Relaxed structures: GaAs0.9375P0.0625/In0.1875Al0.8125P on GaAs(001)

Each layer is strained to the substrate's lattice, and an alloy is one quasirandom cell.

A superlattice of the two layers (Al20As23Ga24In4P25), relaxed in r2SCAN:
96
Lattice="7.9917 0 0 0 7.9917 0 0 0 33.1297" pbc="T T T"
Ga 0 0.001 0.645
Ga 3.996 0 0.648
Ga 0 3.995 0.654
Ga 3.996 3.994 0.69
As 1.996 0.002 2.067
As 5.996 0.002 2.067
As 1.988 3.994 2.084
As 6.003 3.994 2.084
Ga 1.991 1.994 3.493
Ga 6 1.994 3.493
Ga 1.995 5.997 3.485
Ga 5.997 5.997 3.485
As 0 1.996 4.921
As 3.996 1.997 4.897
As 0 5.997 4.901
As 3.996 5.995 4.895
Ga 3.996 0 6.31
Ga 0 4.007 6.327
Ga 3.996 3.996 6.31
Ga 0 7.981 6.327
As 2.006 4.005 7.734
As 5.986 4.005 7.734
As 2.005 7.984 7.73
As 5.987 7.984 7.73
Ga 1.999 1.996 9.13
Ga 5.993 1.996 9.13
Ga 2.042 5.997 9.163
Ga 5.949 5.997 9.163
As 0 1.996 10.543
As 3.996 1.99 10.535
As 0 5.996 10.537
P 3.996 6.003 10.527
Ga 0 4 11.95
Ga 3.996 4.045 11.879
Ga 3.996 7.944 11.916
Ga 0 7.988 11.957
As 2.025 4.008 13.32
As 5.967 4.008 13.32
As 2.007 7.983 13.355
As 5.985 7.983 13.355
Ga 2.027 2.015 14.74
Ga 5.965 2.015 14.74
Ga 2.013 5.98 14.765
Ga 5.979 5.98 14.765
As 0 2.098 16.112
As 0 5.897 16.142
As 3.996 1.998 16.199
As 3.996 5.994 16.205
In 0 0.01 17.645
Al 3.996 0.001 17.621
Al 3.996 3.995 17.616
Al 0 3.989 17.65
P 2.116 0.002 19.048
P 5.876 0.002 19.048
P 2.021 3.993 18.965
P 5.971 3.993 18.965
Al 2.051 2.011 20.32
Al 5.941 2.011 20.32
Al 2.049 5.979 20.316
Al 5.943 5.979 20.316
P 0 1.997 21.516
P 0 5.993 21.514
P 3.996 2.008 21.725
P 3.996 5.982 21.721
In 0 3.996 23.054
Al 3.996 3.996 23.056
In 0 7.991 23.055
Al 3.996 7.99 23.063
P 2.11 3.996 24.474
P 5.882 3.996 24.474
P 2.098 7.991 24.496
P 5.894 7.991 24.496
Al 2.049 2.011 25.79
Al 5.943 2.011 25.79
Al 2.049 5.979 25.791
Al 5.943 5.979 25.791
P 0 2.093 27.016
P 0 5.897 27.017
P 3.996 1.996 27.181
P 3.996 5.994 27.18
Al 0 3.995 28.441
In 0 -0.001 28.453
Al 3.996 3.995 28.496
Al 3.996 7.991 28.505
P 1.985 3.996 29.8
P 6.006 3.996 29.8
P 2.085 7.991 29.897
P 5.907 7.991 29.897
Al 2.008 2.018 31.156
Al 5.983 2.018 31.156
Al 2.008 5.972 31.157
Al 5.984 5.972 31.157
P 0 2.001 32.452
P 3.996 2.021 32.478
P 0 5.99 32.454
P 3.996 5.97 32.481
